Relaxed surfaces of Ge2Ta2O7 (Cmc21)

Miller indices refer to the conventional cell with roughly a = 3.9 Å, b = 26.6 Å, c = 5.8 Å. A slab's termination, or an adsorbate's site, needn't be the most stable one. Unless it was free, the lattice is the bulk crystal's, which may come from another functional.

A (130) slab with OH added as an adsorbate (12 Ge, 1 H, 43 O and 12 Ta atoms, net moment 1 μB), relaxed in r2SCAN with the first 45 atoms held:
68
Lattice="5.6915 0 0 0 14.3115 0 0 0 25.4631" pbc="T T F"
O 0.442 3.045 5.551
O 0.063 12.371 6.408
O 2.326 5.031 6.7
Ta 0.723 4.033 6.933
Ge 0.661 8.013 6.894
Ge 5.52 14.12 6.999
O 4.975 5.237 7.155
O 1.336 9.663 7.253
O 3.637 14.292 7.319
Ta 0.374 11.194 7.836
Ta 3.418 6.084 7.941
O 4.453 10.266 7.851
O 1.806 7.178 8.205
O 4.49 7.667 8.279
O 0.84 2.906 8.507
O 2.062 12.234 8.498
O 5.102 12.858 8.829
Ge 2.99 2.267 8.987
Ta 3.201 13.557 8.984
Ge 3.706 9.27 9.219
O 3.233 5.16 9.515
O 1.906 0.655 9.635
O 4.752 0.944 9.764
O 0.387 10.751 9.883
Ge 0.86 6.641 10.18
Ta 0.383 2.112 10.288
O 2.274 3.043 10.706
Ge 0.014 12.709 10.762
O 5.012 3.51 10.916
O 1.608 8.193 10.877
O 3.709 12.937 10.864
O 4.654 8.701 11.105
Ta 3.4 4.673 11.438
Ta 0.554 9.639 11.525
O 1.809 5.61 11.858
O 2.167 10.802 12.047
O 0.863 1.375 12.099
O 4.454 6.118 12.086
Ge 2.859 1.602 12.201
O 5.12 11.269 12.257
Ta 3.229 12.2 12.675
Ge 3.706 7.671 12.783
O 3.233 3.561 13.08
O 1.906 13.367 13.199
O 4.752 13.656 13.328
O 0.397 9.119 13.445
Ge 0.961 5.286 13.691
Ta 0.323 0.747 13.975
Ge 0.133 11.991 13.977
O 2.231 1.467 14.137
O 1.641 6.786 14.314
O 4.85 2.069 14.476
O 3.68 11.471 14.463
O 4.597 7.146 14.581
O 1.559 4.145 14.905
Ta 3.231 3.176 15.093
Ta 0.539 8.212 15.1
O 0.766 0.042 15.643
O 4.234 4.619 15.719
O 2.097 9.065 15.835
Ge 2.641 0.284 15.937
Ta 3.473 10.352 16.027
O 5.106 9.452 16.159
Ge 3.943 6.369 16.255
O 2.8 2.064 16.531
O 0.18 6.838 16.679
O 3.204 11.323 17.43
H 0.342 7.088 17.594

A (130) slab with OH added as an adsorbate (12 Ge, 1 H, 43 O and 12 Ta atoms, net moment 1 μB), relaxed in r2SCAN with the first 45 atoms held:
68
Lattice="5.6915 0 0 0 14.3115 0 0 0 25.4631" pbc="T T F"
O 0.442 3.045 5.551
O 0.063 12.371 6.408
O 2.326 5.031 6.7
Ta 0.723 4.033 6.933
Ge 0.661 8.013 6.894
Ge 5.52 14.12 6.999
O 4.975 5.237 7.155
O 1.336 9.663 7.253
O 3.637 14.292 7.319
Ta 0.374 11.194 7.836
Ta 3.418 6.084 7.941
O 4.453 10.266 7.851
O 1.806 7.178 8.205
O 4.49 7.667 8.279
O 0.84 2.906 8.507
O 2.062 12.234 8.498
O 5.102 12.858 8.829
Ge 2.99 2.267 8.987
Ta 3.201 13.557 8.984
Ge 3.706 9.27 9.219
O 3.233 5.16 9.515
O 1.906 0.655 9.635
O 4.752 0.944 9.764
O 0.387 10.751 9.883
Ge 0.86 6.641 10.18
Ta 0.383 2.112 10.288
O 2.274 3.043 10.706
Ge 0.014 12.709 10.762
O 5.012 3.51 10.916
O 1.608 8.193 10.877
O 3.709 12.937 10.864
O 4.654 8.701 11.105
Ta 3.4 4.673 11.438
Ta 0.554 9.639 11.525
O 1.809 5.61 11.858
O 2.167 10.802 12.047
O 0.863 1.375 12.099
O 4.454 6.118 12.086
Ge 2.859 1.602 12.201
O 5.12 11.269 12.257
Ta 3.229 12.2 12.675
Ge 3.706 7.671 12.783
O 3.233 3.561 13.08
O 1.906 13.367 13.199
O 4.752 13.656 13.328
O 0.372 8.908 13.466
Ta 0.468 0.359 13.819
O 2.398 1.483 14.341
O 5.2 1.969 14.39
O 3.363 11.334 14.502
Ge 0.935 5.247 14.65
O 4.449 7.105 14.812
Ta 3.789 3.094 14.933
Ta 0.333 8.473 15.233
O 2.527 4.675 15.369
O 5.096 4.523 15.487
O 1.241 6.804 15.519
O 0.739 14.044 15.66
Ge 0.374 12.124 15.795
Ge 2.879 0.469 15.905
O 1.799 9.41 16.016
Ge 3.75 6.082 16.165
Ta 3.322 10.7 16.186
O 4.645 9.324 16.274
O 3.316 2.193 16.509
O 4.566 11.972 16.905
O 1.889 11.758 17.239
H 2.236 12.533 17.698

A (130) slab with OH added as an adsorbate (12 Ge, 1 H, 43 O and 12 Ta atoms, net moment 0.3 μB), relaxed in r2SCAN with the first 45 atoms held:
68
Lattice="5.6915 0 0 0 14.3115 0 0 0 25.4631" pbc="T T F"
O 0.442 3.045 5.551
O 0.063 12.371 6.408
O 2.326 5.031 6.7
Ta 0.723 4.033 6.933
Ge 0.661 8.013 6.894
Ge 5.52 14.12 6.999
O 4.975 5.237 7.155
O 1.336 9.663 7.253
O 3.637 14.292 7.319
Ta 0.374 11.194 7.836
Ta 3.418 6.084 7.941
O 4.453 10.266 7.851
O 1.806 7.178 8.205
O 4.49 7.667 8.279
O 0.84 2.906 8.507
O 2.062 12.234 8.498
O 5.102 12.858 8.829
Ge 2.99 2.267 8.987
Ta 3.201 13.557 8.984
Ge 3.706 9.27 9.219
O 3.233 5.16 9.515
O 1.906 0.655 9.635
O 4.752 0.944 9.764
O 0.387 10.751 9.883
Ge 0.86 6.641 10.18
Ta 0.383 2.112 10.288
O 2.274 3.043 10.706
Ge 0.014 12.709 10.762
O 5.012 3.51 10.916
O 1.608 8.193 10.877
O 3.709 12.937 10.864
O 4.654 8.701 11.105
Ta 3.4 4.673 11.438
Ta 0.554 9.639 11.525
O 1.809 5.61 11.858
O 2.167 10.802 12.047
O 0.863 1.375 12.099
O 4.454 6.118 12.086
Ge 2.859 1.602 12.201
O 5.12 11.269 12.257
Ta 3.229 12.2 12.675
Ge 3.706 7.671 12.783
O 3.233 3.561 13.08
O 1.906 13.367 13.199
O 4.752 13.656 13.328
O 0.473 8.924 13.446
Ta 0.419 0.693 13.976
Ge 0.142 12.026 13.964
O 2.222 1.506 14.077
Ge 0.683 4.925 14.204
O 4.94 2.015 14.515
O 3.697 11.428 14.462
Ta 3.203 2.886 15.102
O 1.815 6.547 15.09
O 4.798 7.023 15.058
Ta 0.656 8.269 15.151
O 1.552 3.857 15.323
O 0.833 0.046 15.719
O 4.083 4.544 15.712
Ge 3.444 6.182 15.858
O 2.262 9.055 15.854
Ta 3.612 10.355 16.064
O 5.262 9.418 16.231
O 2.926 1.767 16.595
Ge 1.904 0.355 17.18
O 3.314 11.365 17.437
O 3.267 6.615 17.551
H 3.669 5.949 18.122

A (130) slab (12 Ge, 42 O and 12 Ta atoms), relaxed in r2SCAN with the first 45 atoms held:
66
Lattice="5.6915 0 0 0 14.3115 0 0 0 25.4631" pbc="T T F"
O 0.442 3.045 5.551
O 0.063 12.371 6.408
O 2.326 5.031 6.7
Ta 0.723 4.033 6.933
Ge 0.661 8.013 6.894
Ge 5.52 14.12 6.999
O 4.975 5.237 7.155
O 1.336 9.663 7.253
O 3.637 14.292 7.319
Ta 0.374 11.194 7.836
Ta 3.418 6.084 7.941
O 4.453 10.266 7.851
O 1.806 7.178 8.205
O 4.49 7.667 8.279
O 0.84 2.906 8.507
O 2.062 12.234 8.498
O 5.102 12.858 8.829
Ge 2.99 2.267 8.987
Ta 3.201 13.557 8.984
Ge 3.706 9.27 9.219
O 3.233 5.16 9.515
O 1.906 0.655 9.635
O 4.752 0.944 9.764
O 0.387 10.751 9.883
Ge 0.86 6.641 10.18
Ta 0.383 2.112 10.288
O 2.274 3.043 10.706
Ge 0.014 12.709 10.762
O 5.012 3.51 10.916
O 1.608 8.193 10.877
O 3.709 12.937 10.864
O 4.654 8.701 11.105
Ta 3.4 4.673 11.438
Ta 0.554 9.639 11.525
O 1.809 5.61 11.858
O 2.167 10.802 12.047
O 0.863 1.375 12.099
O 4.454 6.118 12.086
Ge 2.859 1.602 12.201
O 5.12 11.269 12.257
Ta 3.229 12.2 12.675
Ge 3.706 7.671 12.783
O 3.233 3.561 13.08
O 1.906 13.367 13.199
O 4.752 13.656 13.328
O 0.439 8.975 13.442
Ta 0.354 0.759 13.972
Ge 0.16 12.056 13.967
O 2.254 1.457 14.131
Ge 0.586 5.033 14.219
O 4.926 2.094 14.475
O 3.669 11.419 14.458
O 4.589 7.182 14.921
Ta 3.199 3.094 15.106
O 1.545 6.591 15.073
Ta 0.533 8.252 15.126
O 1.54 3.947 15.293
O 0.801 0.014 15.634
O 4.15 4.664 15.668
O 2.118 9.112 15.847
Ge 2.689 0.154 15.956
Ta 3.537 10.34 16.055
Ge 3.463 6.306 16.201
O 5.17 9.395 16.302
O 2.977 1.897 16.535
O 3.233 11.361 17.41

A (130) slab (12 Ge, 42 O and 12 Ta atoms), relaxed in HSE06+D4 with the first 45 atoms held:
66
Lattice="5.6915 0 0 0 14.3115 0 0 0 25.4631" pbc="T T F"
O 0.442 3.045 5.551
O 0.063 12.371 6.408
O 2.326 5.031 6.7
Ta 0.723 4.033 6.933
Ge 0.661 8.013 6.894
Ge 5.52 14.12 6.999
O 4.975 5.237 7.155
O 1.336 9.663 7.253
O 3.637 14.292 7.319
Ta 0.374 11.194 7.836
Ta 3.418 6.084 7.941
O 4.453 10.266 7.851
O 1.806 7.178 8.205
O 4.49 7.667 8.279
O 0.84 2.906 8.507
O 2.062 12.234 8.498
O 5.102 12.858 8.829
Ge 2.99 2.267 8.987
Ta 3.201 13.557 8.984
Ge 3.706 9.27 9.219
O 3.233 5.16 9.515
O 1.906 0.655 9.635
O 4.752 0.944 9.764
O 0.387 10.751 9.883
Ge 0.86 6.641 10.18
Ta 0.383 2.112 10.288
O 2.274 3.043 10.706
Ge 0.014 12.709 10.762
O 5.012 3.51 10.916
O 1.608 8.193 10.877
O 3.709 12.937 10.864
O 4.654 8.701 11.105
Ta 3.4 4.673 11.438
Ta 0.554 9.639 11.525
O 1.809 5.61 11.858
O 2.167 10.802 12.047
O 0.863 1.375 12.099
O 4.454 6.118 12.086
Ge 2.859 1.602 12.201
O 5.12 11.269 12.257
Ta 3.229 12.2 12.675
Ge 3.706 7.671 12.783
O 3.233 3.561 13.08
O 1.906 13.367 13.199
O 4.752 13.656 13.328
O 0.44 8.978 13.43
Ta 0.351 0.766 13.959
Ge 0.175 12.075 13.957
O 2.238 1.467 14.114
Ge 0.615 5.07 14.161
O 3.655 11.427 14.446
O 4.91 2.079 14.459
O 1.574 6.63 14.995
O 4.649 7.175 15.007
Ta 3.194 3.089 15.093
Ta 0.564 8.271 15.118
O 1.553 3.969 15.239
O 0.792 14.306 15.603
O 4.145 4.638 15.683
O 2.14 9.125 15.848
Ge 2.672 0.145 15.964
Ta 3.546 10.365 16.047
Ge 3.511 6.276 16.236
O 5.193 9.454 16.256
O 2.952 1.892 16.515
O 3.244 11.396 17.388

A (130) slab with OH added as an adsorbate (12 Ge, 1 H, 43 O and 12 Ta atoms, net moment 1 μB), relaxed in HSE06+D4 with the first 45 atoms held:
68
Lattice="5.6915 0 0 0 14.3115 0 0 0 25.4631" pbc="T T F"
O 0.442 3.045 5.551
O 0.063 12.371 6.408
O 2.326 5.031 6.7
Ta 0.723 4.033 6.933
Ge 0.661 8.013 6.894
Ge 5.52 14.12 6.999
O 4.975 5.237 7.155
O 1.336 9.663 7.253
O 3.637 14.292 7.319
Ta 0.374 11.194 7.836
Ta 3.418 6.084 7.941
O 4.453 10.266 7.851
O 1.806 7.178 8.205
O 4.49 7.667 8.279
O 0.84 2.906 8.507
O 2.062 12.234 8.498
O 5.102 12.858 8.829
Ge 2.99 2.267 8.987
Ta 3.201 13.557 8.984
Ge 3.706 9.27 9.219
O 3.233 5.16 9.515
O 1.906 0.655 9.635
O 4.752 0.944 9.764
O 0.387 10.751 9.883
Ge 0.86 6.641 10.18
Ta 0.383 2.112 10.288
O 2.274 3.043 10.706
Ge 0.014 12.709 10.762
O 5.012 3.51 10.916
O 1.608 8.193 10.877
O 3.709 12.937 10.864
O 4.654 8.701 11.105
Ta 3.4 4.673 11.438
Ta 0.554 9.639 11.525
O 1.809 5.61 11.858
O 2.167 10.802 12.047
O 0.863 1.375 12.099
O 4.454 6.118 12.086
Ge 2.859 1.602 12.201
O 5.12 11.269 12.257
Ta 3.229 12.2 12.675
Ge 3.706 7.671 12.783
O 3.233 3.561 13.08
O 1.906 13.367 13.199
O 4.752 13.656 13.328
O 0.39 9.121 13.437
Ge 0.967 5.276 13.668
Ta 0.333 0.745 13.961
Ge 0.14 11.989 13.961
O 2.221 1.49 14.114
O 1.597 6.784 14.308
O 3.685 11.467 14.449
O 4.852 2.054 14.455
O 4.56 7.182 14.533
O 1.586 4.177 14.913
Ta 3.242 3.161 15.075
Ta 0.522 8.222 15.091
O 0.774 0.039 15.626
O 4.259 4.601 15.685
O 2.072 9.107 15.775
Ge 2.632 0.26 15.984
Ta 3.464 10.357 16.01
Ge 3.937 6.36 16.198
O 5.069 9.405 16.152
O 2.81 2.056 16.512
H 0.732 6.058 16.718
O 0.157 6.827 16.653
O 3.186 11.354 17.384

A (130) slab (12 Ge, 42 O and 12 Ta atoms), relaxed in r2SCAN with the first 26 atoms held:
66
Lattice="5.7117 0 0 0 14.3598 0 0 0 25.4724" pbc="T T F"
O 3.243 5.153 10.764
O 1.927 0.665 10.897
O 4.783 0.925 11.013
O 0.387 10.797 11.146
Ta 0.375 2.106 11.54
Ge 0.887 6.714 11.46
O 2.257 3.053 11.963
Ge 5.705 12.758 12.021
O 3.709 12.99 12.125
O 5.006 3.484 12.155
O 1.637 8.27 12.155
O 4.712 8.707 12.35
Ta 3.405 4.667 12.683
Ta 0.549 9.693 12.79
O 1.856 5.653 13.123
O 0.853 1.37 13.347
O 4.492 6.089 13.318
O 2.15 10.875 13.317
Ge 2.849 1.602 13.451
O 5.112 11.306 13.51
Ta 3.231 12.254 13.932
Ge 3.743 7.646 14.012
O 3.243 3.563 14.326
O 1.927 13.435 14.46
O 4.783 13.695 14.576
O 0.387 9.207 14.709
O 0.403 2.969 6.804
O 0.123 12.424 7.695
O 2.33 4.947 7.915
Ge 0.654 8.014 8.084
Ta 0.706 3.978 8.167
Ge 5.552 14.172 8.264
O 4.983 5.182 8.397
O 1.332 9.659 8.595
O 3.67 14.317 8.573
O 4.439 10.338 8.939
Ta 3.397 6.017 9.139
Ta 0.362 11.236 9.129
O 4.406 7.68 9.229
O 1.786 7.127 9.365
O 0.853 2.881 9.748
O 2.079 12.273 9.752
Ge 3.474 9.269 10.031
O 5.102 12.869 10.097
Ta 3.209 13.607 10.243
Ge 2.982 2.289 10.26
Ta 0.353 0.752 15.229
Ge 0.126 12.071 15.213
O 2.247 1.491 15.375
Ge 0.619 5.091 15.442
O 4.934 2.087 15.72
O 3.709 11.479 15.724
O 4.642 7.233 16.107
O 1.551 6.679 16.243
Ta 3.218 3.124 16.343
Ta 0.541 8.343 16.334
O 1.583 4.022 16.534
O 0.814 0.043 16.899
O 4.188 4.701 16.878
O 2.127 9.178 17.076
Ge 2.696 0.188 17.208
Ta 3.562 10.381 17.306
Ge 3.51 6.345 17.388
O 5.186 9.413 17.557
O 2.979 1.936 17.777
O 3.259 11.391 18.669

A (130) slab (12 Ge, 42 O and 12 Ta atoms), relaxed in r2SCAN with the first 32 atoms held:
66
Lattice="5.7117 0 0 0 14.3598 0 0 0 28.1405" pbc="T T F"
O 3.709 0.22 11.678
O 5.006 5.074 11.708
O 1.637 9.86 11.707
O 4.712 10.297 11.902
Ta 3.405 6.257 12.235
Ta 0.549 11.283 12.342
O 1.856 7.243 12.675
O 0.853 2.96 12.9
O 4.492 7.679 12.87
O 2.15 12.465 12.87
Ge 2.849 3.192 13.004
O 5.112 12.896 13.062
Ta 3.231 13.844 13.485
Ge 3.743 9.236 13.565
O 3.243 5.153 13.879
O 1.927 0.665 14.012
O 4.783 0.925 14.128
O 0.387 10.797 14.261
Ge 0.887 6.714 14.576
Ta 0.375 2.106 14.655
O 2.257 3.053 15.078
Ge 5.705 12.758 15.137
O 3.709 12.99 15.24
O 5.006 3.484 15.27
O 1.637 8.27 15.27
O 4.712 8.707 15.465
Ta 3.405 4.667 15.798
Ta 0.549 9.693 15.905
O 1.856 5.653 16.238
O 4.492 6.089 16.433
O 2.15 10.875 16.433
O 0.853 1.37 16.463
Ge 0.557 11.621 6.608
O 0.635 13.433 6.875
O 0.552 11.455 8.406
Ta 0.635 13.376 8.8
O 4.908 0.151 9.107
O 2.259 14.239 9.127
O 0.924 4.757 9.481
Ge 2.788 5.035 9.503
Ta 3.426 1.176 10.094
O 1.968 2.249 10.391
O 4.781 2.55 10.351
O 3.01 6.67 10.398
O 0.463 12.659 10.777
Ta 0.432 3.779 10.983
Ge 0.968 8.217 11.221
O 2.314 4.527 11.591
Ge 0.221 14.203 11.878
Ge 3.077 1.747 16.262
O 5.17 11.423 16.55
Ge 3.824 7.732 16.92
Ta 3.288 12.171 17.157
O 3.319 3.291 17.363
O 0.154 9.28 17.743
O 4.824 13.701 17.75
O 1.925 13.4 17.79
Ta 0.571 0.414 18.047
Ge 5.644 10.915 18.638
O 3.779 11.193 18.66
O 2.052 1.439 19.033
O 5.115 1.711 19.014
Ta 3.491 2.574 19.341
O 3.408 4.495 19.735
O 3.491 2.517 21.265
Ge 3.413 4.328 21.532

A (110) slab (12 Ge, 42 O and 12 Ta atoms), relaxed in r2SCAN with the first 26 atoms held:
66
Lattice="5.7117 0 0 0 13.2575 0 0 0 27.6253" pbc="T T F"
Ge 5.705 10.948 11.625
O 3.709 11.2 11.662
O 0.853 0.909 12.104
Ge 2.849 1.161 12.141
O 3.243 3.285 12.457
Ge 0.887 4.976 12.709
O 1.637 6.662 12.96
O 4.712 7.135 13.03
Ta 0.549 8.202 13.189
O 2.15 9.483 13.379
O 5.112 9.95 13.449
Ta 3.231 10.976 13.601
O 1.927 12.256 13.792
O 4.783 12.537 13.834
Ta 0.375 0.559 14.024
O 2.257 1.585 14.177
O 5.006 2.052 14.246
Ta 3.405 3.333 14.437
O 1.856 4.4 14.595
O 4.492 4.873 14.666
Ge 3.743 6.559 14.917
O 0.387 8.25 15.168
Ge 5.705 10.374 15.484
O 3.709 10.626 15.521
O 0.853 0.335 15.963
Ge 2.849 0.587 16
O 0.087 9.225 7.675
Ge 5.569 11.126 7.823
O 3.684 11.502 7.868
Ge 3.49 6.586 8.099
O 3.376 4.755 8.749
O 1.925 7.298 9.05
Ta 0.59 8.574 9.331
O 4.751 7.309 9.543
O 1.997 10.098 9.596
Ta 3.184 11.519 9.641
O 5.066 10.545 9.715
O 1.89 13.042 9.767
O 4.794 13.238 9.935
Ta 0.496 1.071 10.22
O 2.075 2.503 10.187
O 5.076 2.729 10.164
Ta 3.492 3.782 10.315
O 3.489 5.451 11.249
Ge 3.556 7.297 11.197
O 0.377 8.843 11.352
O 3.233 2.692 16.273
Ge 0.701 4.238 16.428
O 0.634 6.085 16.377
Ta 0.637 7.754 17.31
O 4.931 9.033 17.438
Ta 3.352 10.464 17.405
O 2.22 8.807 17.462
O 1.939 11.555 17.69
O 2.21 0.991 17.91
O 4.745 11.751 17.859
Ta 0.328 0.017 17.985
O 4.853 1.437 18.03
O 1.895 4.226 18.082
Ta 3.446 2.961 18.295
O 4.781 4.238 18.576
O 0.52 6.78 18.876
Ge 0.634 4.949 19.526
O 0.829 0.034 19.757
Ge 2.713 0.409 19.802
O 2.943 2.311 19.951

A (010) slab (4 Ge, 14 O and 4 Ta atoms), relaxed in r2SCAN with the first 12 atoms held:
22
Lattice="3.9015 0 0 0 5.7117 0 0 0 29.9044" pbc="T T F"
O 0 2.15 12.007
O 0 5.112 12.479
Ge 1.951 5.705 13.198
Ta 0 3.231 13.516
O 1.951 3.709 13.452
O 0 1.927 14.81
O 0 4.783 15.094
Ta 0 0.375 16.388
O 1.951 0.853 16.452
Ge 1.951 2.849 16.706
O 0 2.257 17.425
O 0 5.006 17.897
Ge 0 5.444 8.1
O 0 1.35 9.01
O 0 4.623 9.682
Ta 0 0.57 10.757
O 1.951 0.465 11.108
O 1.951 3.321 18.796
Ta 0 3.426 19.148
O 0 1.767 20.223
O 0 4.206 20.894
Ge 0 2.588 21.805

A (150) slab (16 Ge, 56 O and 16 Ta atoms), relaxed in r2SCAN with the first 34 atoms held:
88
Lattice="5.7117 0 0 0 16.3429 0 0 0 27.2433" pbc="T T F"
O 0.853 5.86 11.386
Ge 2.849 6.065 11.538
Ta 3.405 9.223 11.457
O 1.637 12.855 11.727
O 1.927 3.379 11.972
O 4.712 13.239 12.012
O 4.783 3.607 12.141
O 1.856 10.089 12.101
O 4.492 10.473 12.386
Ge 5.705 0.921 12.575
O 3.709 1.125 12.727
Ta 0.549 14.105 12.656
O 3.243 7.788 12.82
Ta 0.375 4.645 12.913
Ge 3.743 11.841 13.403
O 2.15 15.144 13.429
O 2.257 5.477 13.532
O 5.112 15.523 13.711
O 5.006 5.856 13.814
Ge 0.887 9.159 13.84
Ta 3.231 0.012 14.33
O 0.387 13.212 14.423
O 0.853 3.532 14.517
Ta 3.405 6.895 14.587
Ge 2.849 3.736 14.669
O 1.637 10.527 14.857
O 1.927 1.05 15.102
O 4.712 10.91 15.143
O 1.856 7.761 15.231
O 4.783 1.278 15.272
O 4.492 8.145 15.517
Ge 5.705 14.935 15.705
Ta 0.549 11.776 15.787
O 3.709 15.139 15.857
O 3.974 4.571 6.848
O 3.914 10.484 6.904
Ge 1.558 7.342 6.984
Ge 0.624 13.515 7.41
O 1.785 12.21 8.05
O 0.436 1.342 8.221
O 0.696 8.277 8.234
O 1.926 6.048 8.333
Ta 3.455 11.411 8.296
Ta 3.531 4.974 8.47
O 4.715 12.865 8.609
O 1.397 14.845 8.587
O 4.917 6.075 9.103
O 4.55 15.52 9.176
Ge 0.167 2.784 9.288
O 3.427 3.384 9.508
Ta 0.558 16.262 9.469
O 3.283 10.283 9.828
Ta 0.516 7.258 9.861
Ge 3.669 14.132 9.859
O 2.112 1.039 10.349
O 5.11 1.571 10.535
O 2.304 7.777 10.476
O 5.123 8.364 10.799
Ge 0.851 11.37 10.983
Ta 3.201 2.309 11.179
O 0.415 15.594 11.373
O 3.271 5.405 15.871
Ta 0.345 2.348 16.064
Ge 3.707 9.63 16.26
O 2.267 12.636 16.444
O 2.254 3.086 16.708
O 5.16 13.223 16.767
O 4.968 3.618 16.895
Ge 0.813 6.868 17.384
O 0.427 10.717 17.415
Ta 3.372 13.741 17.382
O 0.571 1.273 17.736
Ta 3.414 4.738 17.774
Ge 3.022 1.873 17.955
O 1.694 5.48 18.067
O 2.061 14.925 18.141
O 1.859 8.135 18.634
O 4.253 6.155 18.656
Ta 0.675 16.026 18.774
Ta 0.6 9.589 18.948
O 4.782 14.952 18.911
O 3.292 3.315 19.023
O 3.552 12.722 19.009
O 4.64 8.79 19.194
Ge 3.48 7.484 19.833
O 1.059 10.516 20.339
Ge 4.414 13.658 20.26
O 1.118 0.086 20.395

A (100) slab (24 Ge, 84 O and 24 Ta atoms), relaxed in r2SCAN with the first 44 atoms held:
132
Lattice="5.7117 0 0 0 26.2264 0 0 0 24.6537" pbc="T T F"
O 0.853 1.5 11.351
Ge 2.849 1.754 11.351
O 3.243 3.902 11.351
Ge 0.887 5.611 11.351
O 1.637 7.315 11.351
O 4.712 7.794 11.351
Ta 0.549 8.873 11.351
O 2.15 10.168 11.351
O 5.112 10.64 11.351
Ta 3.231 11.677 11.351
O 1.927 12.971 11.351
O 4.783 13.255 11.351
Ta 0.375 14.549 11.351
O 2.257 15.586 11.351
O 5.006 16.058 11.351
Ta 3.405 17.353 11.351
O 1.856 18.433 11.351
O 4.492 18.911 11.351
Ge 3.743 20.615 11.351
O 0.387 22.324 11.351
Ge 5.705 24.472 11.351
O 3.709 24.727 11.351
O 4.783 0.142 13.302
Ta 0.375 1.436 13.302
O 2.257 2.473 13.302
O 5.006 2.945 13.302
Ta 3.405 4.24 13.302
O 1.856 5.319 13.302
O 4.492 5.798 13.302
Ge 3.743 7.502 13.302
O 0.387 9.211 13.302
Ge 5.705 11.359 13.302
O 3.709 11.613 13.302
O 0.853 14.613 13.302
Ge 2.849 14.867 13.302
O 3.243 17.015 13.302
Ge 0.887 18.724 13.302
O 1.637 20.429 13.302
O 4.712 20.907 13.302
Ta 0.549 21.986 13.302
O 2.15 23.281 13.302
O 5.112 23.753 13.302
Ta 3.231 24.791 13.302
O 1.927 26.084 13.302
O 5.006 10.576 6.934
O 2.15 15.651 6.934
O 2.194 10.313 7.228
O 2.126 13.035 7.24
O 4.982 13.192 7.24
O 5.049 15.913 7.228
Ge 2.713 1.875 7.387
Ge 5.568 24.352 7.387
O 0.855 1.708 7.508
O 3.025 3.759 7.504
O 1.58 7.51 7.525
O 4.737 7.993 7.539
Ta 0.514 9.127 7.523
Ta 3.466 11.714 7.463
Ta 0.61 14.513 7.463
Ta 3.37 17.099 7.523
O 1.881 18.233 7.539
O 4.436 18.716 7.525
O 0.169 22.467 7.504
O 3.711 24.519 7.508
Ge 0.882 5.71 7.774
Ge 3.738 20.517 7.774
O 4.508 5.791 9.038
Ge 3.643 7.494 8.976
Ge 0.787 18.733 8.976
O 1.652 20.435 9.038
O 4.686 0.199 9.333
Ta 0.39 1.405 9.294
Ta 3.474 4.156 9.274
Ta 0.618 22.071 9.274
Ta 3.246 24.822 9.294
O 1.83 26.027 9.333
O 5.048 3.016 9.443
O 1.831 5.377 9.383
O 0.435 9.49 9.375
O 3.757 11.606 9.356
O 0.901 14.62 9.356
O 3.291 16.737 9.375
O 4.687 20.849 9.383
O 2.192 23.21 9.443
O 2.348 2.378 9.514
O 5.204 23.849 9.514
Ge 0.125 11.481 9.765
Ge 2.98 14.745 9.765
Ge 2.98 1.632 14.889
Ge 0.125 24.594 14.889
O 5.204 10.735 15.14
O 2.348 15.491 15.14
O 2.192 10.097 15.211
O 5.048 16.129 15.211
O 0.901 1.507 15.297
O 3.291 3.624 15.279
O 4.687 7.736 15.271
O 1.83 12.914 15.32
O 4.686 13.312 15.32
O 1.831 18.49 15.271
O 0.435 22.603 15.279
O 3.757 24.719 15.297
Ta 0.618 8.957 15.379
Ta 3.246 11.709 15.36
Ta 0.39 14.518 15.36
Ta 3.474 17.269 15.379
O 1.652 7.322 15.616
O 4.508 18.904 15.616
Ge 0.787 5.62 15.678
Ge 3.643 20.607 15.678
Ge 3.738 7.404 16.88
Ge 0.882 18.823 16.88
Ta 3.37 3.986 17.131
O 1.881 5.12 17.115
O 4.436 5.603 17.129
O 0.169 9.354 17.15
O 3.711 11.405 17.146
O 0.855 14.821 17.146
O 3.025 16.873 17.15
O 1.58 20.623 17.129
O 4.737 21.106 17.115
Ta 0.514 22.24 17.131
Ta 0.61 1.4 17.19
Ta 3.466 24.827 17.19
Ge 5.568 11.238 17.266
Ge 2.713 14.988 17.266
O 4.982 0.079 17.413
O 5.049 2.8 17.425
O 2.194 23.427 17.425
O 2.126 26.148 17.413
O 2.15 2.538 17.72
O 5.006 23.689 17.72

A (110) slab (12 Ge, 42 O and 12 Ta atoms), relaxed in r2SCAN with the first 26 atoms held:
66
Lattice="5.7117 0 0 0 13.2575 0 0 0 26.4352" pbc="T T F"
Ta 3.231 11.55 11.077
O 1.927 12.83 11.267
O 4.783 13.111 11.309
Ta 0.375 1.133 11.499
O 2.257 2.159 11.652
O 5.006 2.626 11.721
Ta 3.405 3.907 11.912
O 1.856 4.974 12.071
O 4.492 5.448 12.141
Ge 3.743 7.133 12.392
O 0.387 8.824 12.643
Ge 5.705 10.948 12.959
O 3.709 11.2 12.997
O 0.853 0.909 13.438
Ge 2.849 1.161 13.476
O 3.243 3.285 13.792
Ge 0.887 4.976 14.043
O 1.637 6.662 14.294
O 4.712 7.135 14.364
Ta 0.549 8.202 14.523
O 2.15 9.483 14.714
O 5.112 9.95 14.783
Ta 3.231 10.976 14.936
O 1.927 12.256 15.126
O 4.783 12.537 15.168
Ta 0.375 0.559 15.358
O 0.2 1.172 6.845
O 2.177 3.231 7.05
O 4.811 3.697 7.546
Ta 0.575 2.545 7.817
Ta 3.176 4.42 8.243
O 3.43 6.241 8.2
O 0.129 9.627 8.855
Ge 5.529 11.497 8.933
Ge 3.279 7.967 8.975
O 1.376 4.463 9.079
O 3.708 11.644 9.243
O 0.932 1.568 9.574
Ge 2.858 1.313 9.998
O 3.622 3.776 9.965
O 1.69 7.398 10.091
Ge 0.659 5.578 10.338
O 4.589 7.778 10.517
Ta 0.48 8.917 10.542
O 2.127 10.046 10.918
O 5.167 10.601 11.094
O 2.311 1.508 15.341
O 4.983 2.063 15.517
Ta 3.336 3.193 15.893
O 1.734 4.332 15.918
Ge 3.515 6.531 16.097
O 4.546 4.712 16.344
Ge 0.002 10.797 16.437
O 0.766 8.333 16.47
O 3.788 10.541 16.861
O 0.852 0.465 17.192
O 4.232 7.646 17.356
Ge 2.673 0.612 17.502
Ge 0.423 4.142 17.46
O 2.985 2.482 17.58
O 0.574 5.868 18.235
Ta 0.32 7.689 18.192
Ta 3.43 9.564 18.619
O 1.955 8.412 18.889
O 5.033 8.878 19.385
O 3.056 10.937 19.591
